Relaxed structures from a DFT study of these cases:
- a layer of atomic O on the Si-terminated TaSi2(10-12) surface; 4.9 O atoms/nm²
- subsurface interstitial O under the Si-terminated TaSi2(10-12) surface
- inward diffusion of O at the Si-terminated TaSi2(10-12) surface
- outward diffusion of O at the Si-terminated TaSi2(10-12) surface
- the transition state for diffusion of O into the Si-terminated TaSi2(10-12) surface

They can include metastable forms, forms that only their symmetry keeps from distorting, and reference structures, such as a clean host or a free molecule. Many lattices were held, and may come from another functional. Learned potentials proposed many of the starting structures, and made any amorphous part.

A slab (5 O, 52 Si and 24 Ta atoms), relaxed in rev-vdW-DF2 with the first 24 atoms held:
81
Lattice="9.6002 0 0 0 10.607 0 0 0 23.9" pbc="T T F"
Si 1.147 6.573 5.538
Si 5.947 6.573 5.538
Si 3.547 10.157 5.5
Si 8.347 10.157 5.5
Si 2.4 2.47 5.988
Si 7.2 2.47 5.988
Si 3.654 5.536 6.361
Si 8.454 5.536 6.361
Ta 1.2 9.047 6.38
Ta 6 9.047 6.38
Ta 0 1.433 6.81
Ta 4.8 1.433 6.81
Ta 1.2 4.425 7.24
Ta 6 4.425 7.24
Si 3.654 7.937 7.259
Si 8.454 7.937 7.259
Si 2.4 0.395 7.632
Si 7.2 0.395 7.632
Si 3.547 3.315 8.12
Si 8.347 3.315 8.12
Si 1.147 6.899 8.082
Si 5.947 6.899 8.082
Si 0 9.819 8.569
Si 4.8 9.819 8.569
Si 1.252 2.252 8.933
Si 6.056 2.263 8.924
Ta 3.593 5.787 8.977
Ta 8.389 5.787 8.973
Ta 2.391 8.774 9.412
Ta 7.19 8.778 9.41
Ta 3.6 1.16 9.827
Si 1.256 4.656 9.815
Si 6.035 4.679 9.826
Ta 8.402 1.165 9.862
Si 4.79 7.757 10.215
Si 9.586 7.756 10.211
Si 1.135 0.04 10.732
Si 5.935 0.047 10.722
Si 8.325 3.648 10.668
Si 3.56 3.653 10.681
Si 2.377 6.587 11.132
Si 7.165 6.577 11.142
Ta 6.004 2.533 11.543
Ta 1.22 2.532 11.569
Si 3.647 9.627 11.56
Si 8.443 9.609 11.58
Ta 9.581 5.572 11.89
Ta 4.788 5.591 11.965
Si 3.674 1.434 12.412
Ta 1.176 8.472 12.411
Ta 5.977 8.512 12.42
Si 8.45 1.409 12.483
Si 7.153 4.544 12.762
Si 2.384 4.557 12.759
Si 5.894 0.349 13.347
Si 3.482 7.403 13.314
Si 8.332 7.417 13.283
Si 1.151 0.283 13.369
Si 9.449 3.461 13.521
Si 4.853 3.329 13.765
Ta 3.508 9.867 14.142
Si 1.194 6.375 14.175
Ta 8.287 9.921 14.169
Si 5.984 6.416 14.323
Ta 2.461 2.422 14.446
Ta 7.141 2.281 14.519
Ta 8.415 5.235 14.915
Ta 3.546 5.174 14.956
Si 5.973 8.826 15.064
Si 4.737 1.334 15.318
O 0.724 2.082 15.415
Si 1.172 9.505 15.486
Si 9.104 7.72 15.566
Si 5.994 4.362 15.744
Si 3.841 7.655 15.708
O 8.116 0.862 15.809
O 2.22 3.887 16.04
Si 0.49 3.717 16.309
Si 9.532 1.21 16.601
O 0.789 10.471 16.903
O 9.578 2.567 17.553

A slab (5 O, 52 Si and 24 Ta atoms), relaxed in rev-vdW-DF2 with the first 24 atoms held:
81
Lattice="9.6002 0 0 0 10.607 0 0 0 23.9" pbc="T T F"
Si 1.147 6.573 5.538
Si 5.947 6.573 5.538
Si 3.547 10.157 5.5
Si 8.347 10.157 5.5
Si 2.4 2.47 5.988
Si 7.2 2.47 5.988
Si 3.654 5.536 6.361
Si 8.454 5.536 6.361
Ta 1.2 9.047 6.38
Ta 6 9.047 6.38
Ta 0 1.433 6.81
Ta 4.8 1.433 6.81
Ta 1.2 4.425 7.24
Ta 6 4.425 7.24
Si 3.654 7.937 7.259
Si 8.454 7.937 7.259
Si 2.4 0.395 7.632
Si 7.2 0.395 7.632
Si 3.547 3.315 8.12
Si 8.347 3.315 8.12
Si 1.147 6.899 8.082
Si 5.947 6.899 8.082
Si 0 9.819 8.569
Si 4.8 9.819 8.569
Si 1.257 2.269 8.936
Si 6.05 2.261 8.933
Ta 3.591 5.788 8.976
Ta 8.373 5.788 8.971
Ta 2.401 8.752 9.406
Ta 7.195 8.787 9.42
Ta 3.594 1.149 9.836
Si 1.237 4.684 9.804
Si 6.026 4.687 9.831
Ta 8.402 1.172 9.85
Si 4.8 7.75 10.226
Si 9.574 7.744 10.198
Si 1.147 0.024 10.677
Si 5.928 0.046 10.723
Si 3.531 3.65 10.693
Si 8.309 3.666 10.668
Si 2.386 6.547 11.133
Si 7.17 6.583 11.155
Ta 1.18 2.547 11.546
Ta 5.961 2.546 11.555
Si 3.635 9.609 11.58
Si 8.468 9.651 11.618
Ta 9.581 5.551 11.924
Ta 4.783 5.569 11.992
Ta 1.188 8.444 12.344
Si 8.309 1.5 12.403
Ta 5.991 8.518 12.425
Si 3.706 1.393 12.45
Si 2.352 4.526 12.792
Si 7.151 4.525 12.801
O 0.97 1.291 13.227
Si 5.913 0.369 13.33
Si 3.491 7.397 13.326
Si 8.362 7.438 13.298
Si 9.512 3.503 13.702
Si 4.809 3.286 13.802
Si 1.256 10.4 13.905
Si 1.186 6.412 14.195
Ta 3.654 9.828 14.189
Ta 8.272 9.954 14.224
Si 5.972 6.422 14.35
Ta 2.328 2.342 14.478
Ta 7.197 2.278 14.526
Ta 3.56 5.18 14.944
Ta 8.375 5.334 14.95
Si 6.015 8.807 15.083
Si 4.85 1.271 15.387
O 8.517 0.967 15.572
Si 5.991 4.335 15.749
Si 3.83 7.612 15.746
Si 8.993 7.734 15.678
O 2.262 3.873 16.004
Si 1.258 9.243 15.98
Si 0.505 1.27 16.226
Si 0.552 3.951 16.241
O 0.89 10.487 17.082
O 0.246 2.608 17.203

A slab (5 O, 52 Si and 24 Ta atoms), relaxed in rev-vdW-DF2 with the first 24 atoms held:
81
Lattice="9.6002 0 0 0 10.607 0 0 0 23.9" pbc="T T F"
Si 1.147 6.573 5.538
Si 5.947 6.573 5.538
Si 3.547 10.157 5.5
Si 8.347 10.157 5.5
Si 2.4 2.47 5.988
Si 7.2 2.47 5.988
Si 3.654 5.536 6.361
Si 8.454 5.536 6.361
Ta 1.2 9.047 6.38
Ta 6 9.047 6.38
Ta 0 1.433 6.81
Ta 4.8 1.433 6.81
Ta 1.2 4.425 7.24
Ta 6 4.425 7.24
Si 3.654 7.937 7.259
Si 8.454 7.937 7.259
Si 2.4 0.395 7.632
Si 7.2 0.395 7.632
Si 3.547 3.315 8.12
Si 8.347 3.315 8.12
Si 1.147 6.899 8.082
Si 5.947 6.899 8.082
Si 0 9.819 8.569
Si 4.8 9.819 8.569
Si 1.253 2.26 8.927
Si 6.063 2.261 8.89
Ta 3.571 5.801 8.982
Ta 8.384 5.796 8.989
Ta 2.384 8.778 9.413
Ta 7.193 8.758 9.408
Ta 3.618 1.171 9.813
Si 1.244 4.671 9.815
Si 6.031 4.676 9.829
Ta 8.403 1.171 9.863
Si 4.796 7.766 10.205
Si 9.598 7.761 10.245
Si 5.935 0.017 10.703
Si 1.148 0.052 10.744
Si 3.499 3.663 10.656
Si 8.317 3.668 10.682
Si 7.175 6.545 11.185
Si 2.371 6.591 11.182
Ta 6.006 2.463 11.446
Ta 1.173 2.558 11.528
Si 3.644 9.649 11.542
Si 8.433 9.62 11.55
Ta 0.032 5.54 11.961
Ta 4.772 5.601 12.01
Si 3.642 1.44 12.408
Ta 5.97 8.524 12.416
Si 8.457 1.453 12.483
Ta 1.163 8.524 12.499
Si 7.246 4.528 12.819
O 5.504 3.829 12.948
Si 2.419 4.514 12.853
Si 1.168 0.392 13.329
Si 5.93 0.428 13.295
Si 3.503 7.43 13.317
Si 8.332 7.38 13.298
Si 0.054 3.364 13.724
Ta 3.588 9.894 14.093
Ta 8.294 9.879 14.104
Si 1.167 6.383 14.281
Si 5.961 6.454 14.39
Ta 2.456 2.341 14.476
Si 4.851 3.201 14.458
Ta 7.281 2.208 14.646
Ta 8.394 5.233 14.964
Ta 3.515 5.301 15.077
Si 5.958 8.845 15.052
Si 1.216 8.971 15.349
Si 4.977 1.031 15.47
O 8.519 0.836 15.561
Si 8.765 7.699 15.686
Si 3.595 7.792 15.738
Si 0.569 1.131 15.946
Si 6.054 4.555 15.979
O 2.303 3.912 16.105
Si 0.605 3.838 16.239
O 1.099 10.26 16.492
O 0.405 2.373 17.063

A slab (5 O, 52 Si and 24 Ta atoms), relaxed in rev-vdW-DF2 with the first 24 atoms held:
81
Lattice="9.6002 0 0 0 10.607 0 0 0 23.9" pbc="T T F"
Si 1.147 6.573 5.538
Si 5.947 6.573 5.538
Si 3.547 10.157 5.5
Si 8.347 10.157 5.5
Si 2.4 2.47 5.988
Si 7.2 2.47 5.988
Si 3.654 5.536 6.361
Si 8.454 5.536 6.361
Ta 1.2 9.047 6.38
Ta 6 9.047 6.38
Ta 0 1.433 6.81
Ta 4.8 1.433 6.81
Ta 1.2 4.425 7.24
Ta 6 4.425 7.24
Si 3.654 7.937 7.259
Si 8.454 7.937 7.259
Si 2.4 0.395 7.632
Si 7.2 0.395 7.632
Si 3.547 3.315 8.12
Si 8.347 3.315 8.12
Si 1.147 6.899 8.082
Si 5.947 6.899 8.082
Si 0 9.819 8.569
Si 4.8 9.819 8.569
Si 1.25 2.252 8.933
Si 6.05 2.253 8.929
Ta 3.585 5.79 9.007
Ta 8.379 5.784 8.976
Ta 2.385 8.775 9.426
Ta 7.19 8.779 9.401
Ta 3.59 1.153 9.839
Si 1.228 4.659 9.817
Si 6.045 4.67 9.812
Ta 8.403 1.16 9.853
Si 4.816 7.802 10.119
Si 9.58 7.751 10.218
Si 5.925 0.043 10.727
Si 3.538 3.632 10.678
Si 8.311 3.634 10.663
Si 1.132 0.049 10.759
Si 2.263 6.57 11.101
Si 7.163 6.563 11.144
Ta 5.967 2.532 11.55
Ta 1.195 2.563 11.554
Si 8.448 9.616 11.56
Si 3.605 9.669 11.605
Ta 4.826 5.528 11.951
Ta 9.553 5.503 11.95
Si 8.457 1.422 12.45
Si 3.618 1.457 12.438
Ta 1.142 8.499 12.445
Ta 5.943 8.491 12.422
O 4.208 7.306 12.678
Si 2.395 4.54 12.822
Si 7.176 4.487 12.782
Si 5.899 0.391 13.29
Si 8.3 7.404 13.284
Si 1.099 0.348 13.429
Si 9.583 3.341 13.717
Si 4.816 3.286 13.804
Si 3.067 7.509 13.923
Ta 8.262 9.909 14.129
Si 1.091 6.252 14.187
Ta 3.51 10.003 14.215
Si 6.062 6.325 14.385
Ta 2.389 2.336 14.515
Ta 7.185 2.275 14.506
Ta 8.402 5.255 14.94
Ta 3.572 5.124 15.033
Si 5.922 9.082 15.1
Si 4.874 1.277 15.371
O 8.415 0.955 15.552
Si 8.994 7.764 15.602
Si 1.278 9.325 15.563
Si 6.007 4.256 15.782
Si 4.359 7.481 15.938
Si 0.411 1.281 16.062
O 2.272 3.888 16.102
Si 0.566 3.932 16.275
O 0.872 10.46 16.768
O 0.249 2.541 17.153

A slab (5 O, 52 Si and 24 Ta atoms), relaxed in rev-vdW-DF2 with the first 24 atoms held:
81
Lattice="9.6002 0 0 0 10.607 0 0 0 23.9" pbc="T T F"
Si 1.147 6.573 5.538
Si 5.947 6.573 5.538
Si 3.547 10.157 5.5
Si 8.347 10.157 5.5
Si 2.4 2.47 5.988
Si 7.2 2.47 5.988
Si 3.654 5.536 6.361
Si 8.454 5.536 6.361
Ta 1.2 9.047 6.38
Ta 6 9.047 6.38
Ta 0 1.433 6.81
Ta 4.8 1.433 6.81
Ta 1.2 4.425 7.24
Ta 6 4.425 7.24
Si 3.654 7.937 7.259
Si 8.454 7.937 7.259
Si 2.4 0.395 7.632
Si 7.2 0.395 7.632
Si 3.547 3.315 8.12
Si 8.347 3.315 8.12
Si 1.147 6.899 8.082
Si 5.947 6.899 8.082
Si 0 9.819 8.569
Si 4.8 9.819 8.569
Si 1.262 2.333 8.901
Si 6.062 2.273 8.933
Ta 3.584 5.792 8.988
Ta 8.381 5.798 8.98
Ta 2.41 8.747 9.403
Ta 7.192 8.772 9.407
Ta 3.61 1.175 9.827
Si 1.241 4.695 9.822
Si 6.027 4.688 9.837
Ta 8.425 1.174 9.867
Si 4.805 7.746 10.225
Si 0 7.783 10.236
Si 1.24 0.199 10.455
Si 5.921 0.043 10.728
Si 3.546 3.661 10.697
Si 8.312 3.667 10.677
Si 2.384 6.568 11.165
Si 7.171 6.557 11.164
Ta 1.18 2.637 11.521
Ta 5.986 2.53 11.562
Si 3.682 9.611 11.565
Si 8.313 9.57 11.615
Ta 9.583 5.536 11.963
Ta 4.788 5.572 12.002
O 1.234 10.433 12.131
Si 3.629 1.44 12.444
Ta 5.966 8.504 12.436
Si 8.423 1.441 12.461
Ta 1.143 8.387 12.474
Si 2.389 4.526 12.821
Si 7.151 4.503 12.807
Si 5.913 0.369 13.324
Si 3.496 7.404 13.336
Si 8.299 7.38 13.321
Si 1.034 0.468 13.71
Si 0 3.365 13.711
Si 4.827 3.296 13.799
Si 1.193 6.361 14.243
Ta 3.601 9.864 14.162
Ta 8.252 9.904 14.176
Si 5.987 6.422 14.378
Ta 7.182 2.279 14.54
Ta 2.417 2.37 14.518
Ta 8.407 5.252 14.937
Ta 3.569 5.186 14.985
Si 5.935 8.855 15.089
Si 4.824 1.279 15.331
Si 1.26 9.183 15.432
O 8.414 0.94 15.614
Si 8.937 7.722 15.645
Si 3.736 7.659 15.742
Si 5.996 4.335 15.753
Si 0.434 1.213 16.103
O 2.291 3.919 16.094
Si 0.591 3.905 16.26
O 0.981 10.361 16.676
O 0.336 2.495 17.16

A slab (5 O, 52 Si and 24 Ta atoms), relaxed in rev-vdW-DF2 with the first 24 atoms held:
81
Lattice="9.6002 0 0 0 10.607 0 0 0 23.9" pbc="T T F"
Si 1.147 6.573 5.538
Si 5.947 6.573 5.538
Si 3.547 10.157 5.5
Si 8.347 10.157 5.5
Si 2.4 2.47 5.988
Si 7.2 2.47 5.988
Si 3.654 5.536 6.361
Si 8.454 5.536 6.361
Ta 1.2 9.047 6.38
Ta 6 9.047 6.38
Ta 0 1.433 6.81
Ta 4.8 1.433 6.81
Ta 1.2 4.425 7.24
Ta 6 4.425 7.24
Si 3.654 7.937 7.259
Si 8.454 7.937 7.259
Si 2.4 0.395 7.632
Si 7.2 0.395 7.632
Si 3.547 3.315 8.12
Si 8.347 3.315 8.12
Si 1.147 6.899 8.082
Si 5.947 6.899 8.082
Si 0 9.819 8.569
Si 4.8 9.819 8.569
Si 1.26 2.267 8.923
Si 6.059 2.265 8.921
Ta 3.577 5.8 8.992
Ta 8.383 5.796 8.98
Ta 2.391 8.769 9.419
Ta 7.191 8.759 9.409
Ta 3.615 1.166 9.814
Ta 8.409 1.165 9.84
Si 1.246 4.674 9.82
Si 6.03 4.686 9.83
Si 0.002 7.766 10.239
Si 4.784 7.759 10.215
Si 5.945 0.043 10.721
Si 1.161 0.053 10.705
Si 3.557 3.663 10.679
Si 8.325 3.652 10.67
Si 2.359 6.6 11.181
Si 7.175 6.568 11.165
Ta 6 2.536 11.53
Ta 1.222 2.552 11.528
Si 8.431 9.612 11.533
Si 3.648 9.646 11.569
Ta 9.582 5.529 11.963
Ta 4.778 5.587 11.991
Si 8.455 1.433 12.428
Si 3.669 1.454 12.402
Ta 5.976 8.504 12.408
Ta 1.146 8.509 12.491
Si 7.158 4.512 12.784
Si 2.372 4.562 12.794
Si 1.151 0.365 13.142
Si 5.928 0.353 13.313
Si 8.352 7.393 13.306
Si 3.548 7.486 13.28
Si 0.017 3.335 13.685
Si 4.847 3.297 13.767
Ta 8.34 9.874 14.084
Ta 3.521 9.982 14.168
Si 1.093 6.239 14.271
Si 5.911 6.389 14.375
Ta 7.236 2.246 14.506
Ta 2.498 2.334 14.46
Ta 3.543 5.183 14.95
Ta 8.355 5.175 14.953
Si 5.868 8.846 15.033
Si 4.971 1.306 15.384
O 8.577 0.87 15.511
Si 2.789 7.684 15.603
O 1.856 0.828 15.658
Si 8.053 7.635 15.719
Si 5.957 4.296 15.767
Si 0.568 8.786 15.844
O 2.278 3.826 16.061
Si 0.576 3.767 16.226
Si 0.388 0.863 16.425
O 0.348 2.348 17.139
O 0.449 9.968 17.106

A slab (5 O, 52 Si and 24 Ta atoms), relaxed in rev-vdW-DF2 with the first 24 atoms held:
81
Lattice="9.6002 0 0 0 10.607 0 0 0 23.9" pbc="T T F"
Si 1.147 6.573 5.538
Si 5.947 6.573 5.538
Si 3.547 10.157 5.5
Si 8.347 10.157 5.5
Si 2.4 2.47 5.988
Si 7.2 2.47 5.988
Si 3.654 5.536 6.361
Si 8.454 5.536 6.361
Ta 1.2 9.047 6.38
Ta 6 9.047 6.38
Ta 0 1.433 6.81
Ta 4.8 1.433 6.81
Ta 1.2 4.425 7.24
Ta 6 4.425 7.24
Si 3.654 7.937 7.259
Si 8.454 7.937 7.259
Si 2.4 0.395 7.632
Si 7.2 0.395 7.632
Si 3.547 3.315 8.12
Si 8.347 3.315 8.12
Si 1.147 6.899 8.082
Si 5.947 6.899 8.082
Si 0 9.819 8.569
Si 4.8 9.819 8.569
Si 1.249 2.257 8.935
Si 6.057 2.263 8.919
Ta 3.585 5.791 8.981
Ta 8.391 5.789 8.973
Ta 2.388 8.771 9.402
Ta 7.189 8.771 9.41
Ta 3.6 1.165 9.822
Si 1.254 4.669 9.822
Si 6.041 4.679 9.829
Ta 8.404 1.165 9.859
Si 4.784 7.756 10.213
Si 9.595 7.758 10.232
Si 1.141 0.033 10.729
Si 5.935 0.047 10.713
Si 3.568 3.66 10.682
Si 8.333 3.651 10.667
Si 2.37 6.606 11.149
Si 7.171 6.579 11.143
Ta 6.021 2.531 11.534
Si 3.633 9.631 11.543
Ta 1.234 2.529 11.573
Si 8.429 9.608 11.56
Ta 9.588 5.553 11.927
Ta 4.786 5.595 11.974
Si 3.688 1.429 12.402
Ta 5.96 8.509 12.418
Si 8.487 1.401 12.486
Ta 1.148 8.507 12.474
Si 7.161 4.515 12.776
Si 2.385 4.579 12.756
Si 5.9 0.357 13.311
Si 3.477 7.404 13.334
Si 8.323 7.386 13.286
Si 1.141 0.359 13.355
Si 9.521 3.433 13.608
Si 4.873 3.318 13.753
Ta 3.547 9.871 14.11
Ta 8.223 9.857 14.12
Si 1.175 6.362 14.208
Si 5.976 6.408 14.343
Ta 2.493 2.453 14.383
Ta 7.162 2.263 14.511
Ta 3.563 5.166 14.948
Ta 8.4 5.254 14.926
O 0.968 1.275 14.988
Si 5.916 8.843 15.061
Si 4.79 1.299 15.315
Si 9.008 7.704 15.619
Si 1.331 9.11 15.646
O 8.193 0.784 15.723
Si 5.991 4.329 15.747
Si 3.811 7.64 15.745
O 2.23 3.839 16.041
Si 0.539 3.903 16.275
Si 0.096 1.006 16.368
O 0.801 10.243 16.9
O 0.248 2.45 17.12

A slab (5 O, 52 Si and 24 Ta atoms), relaxed in rev-vdW-DF2 with the first 24 atoms held:
81
Lattice="9.6002 0 0 0 10.607 0 0 0 23.9" pbc="T T F"
Si 1.147 6.573 5.538
Si 5.947 6.573 5.538
Si 3.547 10.157 5.5
Si 8.347 10.157 5.5
Si 2.4 2.47 5.988
Si 7.2 2.47 5.988
Si 3.654 5.536 6.361
Si 8.454 5.536 6.361
Ta 1.2 9.047 6.38
Ta 6 9.047 6.38
Ta 0 1.433 6.81
Ta 4.8 1.433 6.81
Ta 1.2 4.425 7.24
Ta 6 4.425 7.24
Si 3.654 7.937 7.259
Si 8.454 7.937 7.259
Si 2.4 0.395 7.632
Si 7.2 0.395 7.632
Si 3.547 3.315 8.12
Si 8.347 3.315 8.12
Si 1.147 6.899 8.082
Si 5.947 6.899 8.082
Si 0 9.819 8.569
Si 4.8 9.819 8.569
Si 1.254 2.289 8.924
Si 6.061 2.266 8.932
Ta 3.574 5.789 8.98
Ta 8.367 5.787 8.973
Ta 2.389 8.759 9.411
Ta 7.194 8.779 9.412
Ta 3.602 1.172 9.831
Si 1.22 4.677 9.818
Si 6.014 4.686 9.833
Ta 8.442 1.168 9.894
Si 4.808 7.722 10.216
Si 9.575 7.756 10.203
Si 1.24 0.094 10.672
Si 5.956 0.077 10.708
Si 3.517 3.663 10.692
Si 8.294 3.663 10.673
Si 2.358 6.568 11.14
Si 7.152 6.564 11.152
Si 3.811 9.623 11.431
Ta 1.141 2.614 11.533
Ta 5.963 2.549 11.56
Si 8.398 9.601 11.601
Ta 9.548 5.531 11.948
Ta 4.758 5.584 11.982
Ta 1.093 8.364 12.448
Ta 5.983 8.518 12.421
Si 8.404 1.45 12.496
Si 3.633 1.556 12.456
O 1.607 10.334 12.548
Si 2.352 4.529 12.817
Si 7.118 4.521 12.806
Si 5.845 0.379 13.325
Si 3.447 7.402 13.309
Si 8.278 7.4 13.306
Si 9.542 3.399 13.717
Si 0.89 0.628 13.827
Si 4.799 3.339 13.813
Ta 3.394 9.915 13.954
Si 1.149 6.353 14.2
Ta 8.202 9.931 14.182
Si 5.939 6.44 14.321
Ta 7.115 2.293 14.551
Ta 2.395 2.465 14.581
Ta 8.357 5.291 14.931
Ta 3.532 5.246 14.971
Si 5.843 8.923 15.069
Si 4.694 1.277 15.345
Si 1.219 9.339 15.517
Si 9.015 7.76 15.605
O 8.31 0.974 15.69
Si 3.728 7.768 15.706
Si 5.953 4.398 15.77
O 2.236 4.002 16.13
Si 0.314 1.281 16.194
Si 0.537 4.002 16.293
O 0.916 10.468 16.799
O 0.253 2.599 17.197

A slab (5 O, 52 Si and 24 Ta atoms), relaxed in rev-vdW-DF2 with the first 24 atoms held:
81
Lattice="9.6002 0 0 0 10.607 0 0 0 23.9" pbc="T T F"
Si 1.147 6.573 5.538
Si 5.947 6.573 5.538
Si 3.547 10.157 5.5
Si 8.347 10.157 5.5
Si 2.4 2.47 5.988
Si 7.2 2.47 5.988
Si 3.654 5.536 6.361
Si 8.454 5.536 6.361
Ta 1.2 9.047 6.38
Ta 6 9.047 6.38
Ta 0 1.433 6.81
Ta 4.8 1.433 6.81
Ta 1.2 4.425 7.24
Ta 6 4.425 7.24
Si 3.654 7.937 7.259
Si 8.454 7.937 7.259
Si 2.4 0.395 7.632
Si 7.2 0.395 7.632
Si 3.547 3.315 8.12
Si 8.347 3.315 8.12
Si 1.147 6.899 8.082
Si 5.947 6.899 8.082
Si 0 9.819 8.569
Si 4.8 9.819 8.569
Si 1.258 2.264 8.929
Si 6.06 2.27 8.927
Ta 3.586 5.789 8.986
Ta 8.386 5.782 8.971
Ta 2.389 8.769 9.405
Ta 7.184 8.784 9.398
Ta 8.395 1.176 9.826
Si 1.262 4.66 9.827
Si 6.042 4.685 9.835
Ta 3.601 1.16 9.87
Si 4.799 7.739 10.217
Si 9.574 7.735 10.186
Si 1.09 0.063 10.629
Si 5.979 0.083 10.727
Si 3.574 3.659 10.703
Si 8.358 3.653 10.675
Si 7.171 6.581 11.148
Si 2.41 6.591 11.158
Si 8.441 9.631 11.544
Si 3.728 9.712 11.52
Ta 1.242 2.509 11.551
Ta 6.038 2.559 11.564
Ta 0.012 5.55 11.947
Ta 4.813 5.587 12.003
Si 8.481 1.434 12.422
Ta 1.055 8.353 12.414
Ta 5.956 8.533 12.423
Si 3.749 1.579 12.477
Si 2.412 4.511 12.816
Si 7.197 4.53 12.789
O 2.388 9.894 12.785
Si 8.299 7.381 13.293
Si 5.988 0.366 13.37
Si 3.531 7.379 13.398
Si 1.2 0.476 13.49
Si 0.062 3.386 13.701
Si 4.902 3.34 13.824
Ta 8.409 9.914 14.092
Si 1.249 6.36 14.218
Si 6.033 6.439 14.382
Ta 3.725 9.865 14.411
Ta 7.262 2.308 14.51
Ta 2.484 2.419 14.556
Ta 8.45 5.265 14.914
Ta 3.627 5.194 14.991
Si 6.106 8.855 15.072
Si 4.936 1.337 15.391
O 8.548 0.97 15.51
Si 9.2 7.732 15.569
Si 1.349 9.33 15.575
Si 6.083 4.356 15.769
Si 3.895 7.632 15.82
Si 0.521 1.32 16.094
O 2.333 3.966 16.122
Si 0.63 3.983 16.275
O 0.991 10.489 16.779
O 0.311 2.587 17.161

A slab (5 O, 52 Si and 24 Ta atoms), relaxed in rev-vdW-DF2 with the first 24 atoms held:
81
Lattice="9.6002 0 0 0 10.607 0 0 0 23.9" pbc="T T F"
Si 1.147 6.573 5.538
Si 5.947 6.573 5.538
Si 3.547 10.157 5.5
Si 8.347 10.157 5.5
Si 2.4 2.47 5.988
Si 7.2 2.47 5.988
Si 3.654 5.536 6.361
Si 8.454 5.536 6.361
Ta 1.2 9.047 6.38
Ta 6 9.047 6.38
Ta 0 1.433 6.81
Ta 4.8 1.433 6.81
Ta 1.2 4.425 7.24
Ta 6 4.425 7.24
Si 3.654 7.937 7.259
Si 8.454 7.937 7.259
Si 2.4 0.395 7.632
Si 7.2 0.395 7.632
Si 3.547 3.315 8.12
Si 8.347 3.315 8.12
Si 1.147 6.899 8.082
Si 5.947 6.899 8.082
Si 0 9.819 8.569
Si 4.8 9.819 8.569
Si 1.257 2.264 8.925
Si 6.057 2.263 8.923
Ta 3.579 5.794 8.988
Ta 8.389 5.795 8.973
Ta 2.386 8.77 9.42
Ta 7.193 8.769 9.411
Ta 3.597 1.163 9.817
Ta 8.411 1.164 9.84
Si 1.24 4.667 9.825
Si 6.042 4.681 9.819
Si 4.793 7.75 10.216
Si 0.002 7.756 10.253
Si 5.937 0.056 10.707
Si 3.544 3.651 10.683
Si 8.331 3.657 10.667
Si 1.146 0.041 10.751
Si 7.178 6.572 11.145
Si 2.365 6.598 11.173
Ta 1.208 2.535 11.537
Ta 5.987 2.544 11.538
Si 3.653 9.642 11.541
Si 8.448 9.619 11.553
Ta 9.587 5.537 11.969
Ta 4.789 5.569 11.952
Si 3.644 1.44 12.407
Si 8.443 1.443 12.418
Ta 5.989 8.527 12.411
Ta 1.181 8.524 12.516
Si 2.371 4.535 12.789
Si 7.161 4.521 12.767
Si 5.901 0.371 13.287
Si 3.548 7.391 13.303
Si 8.336 7.403 13.298
Si 1.143 0.378 13.364
Si 9.588 3.358 13.682
Si 4.816 3.297 13.772
Ta 3.583 9.87 14.118
Ta 8.241 9.906 14.097
Si 1.171 6.387 14.27
Si 6.002 6.371 14.255
Ta 2.412 2.347 14.466
Ta 7.167 2.29 14.465
Ta 3.571 5.174 14.945
Ta 8.393 5.236 14.925
Si 5.929 8.76 15.098
Si 4.828 1.293 15.316
Si 1.024 8.975 15.421
O 8.379 0.955 15.497
Si 5.993 4.333 15.727
Si 8.499 7.711 15.705
Si 3.911 7.573 15.809
Si 0.416 1.191 15.921
O 2.695 8.837 15.887
O 2.279 3.889 16.041
Si 0.58 3.868 16.232
O 0.798 10.29 16.48
O 0.33 2.418 17.058
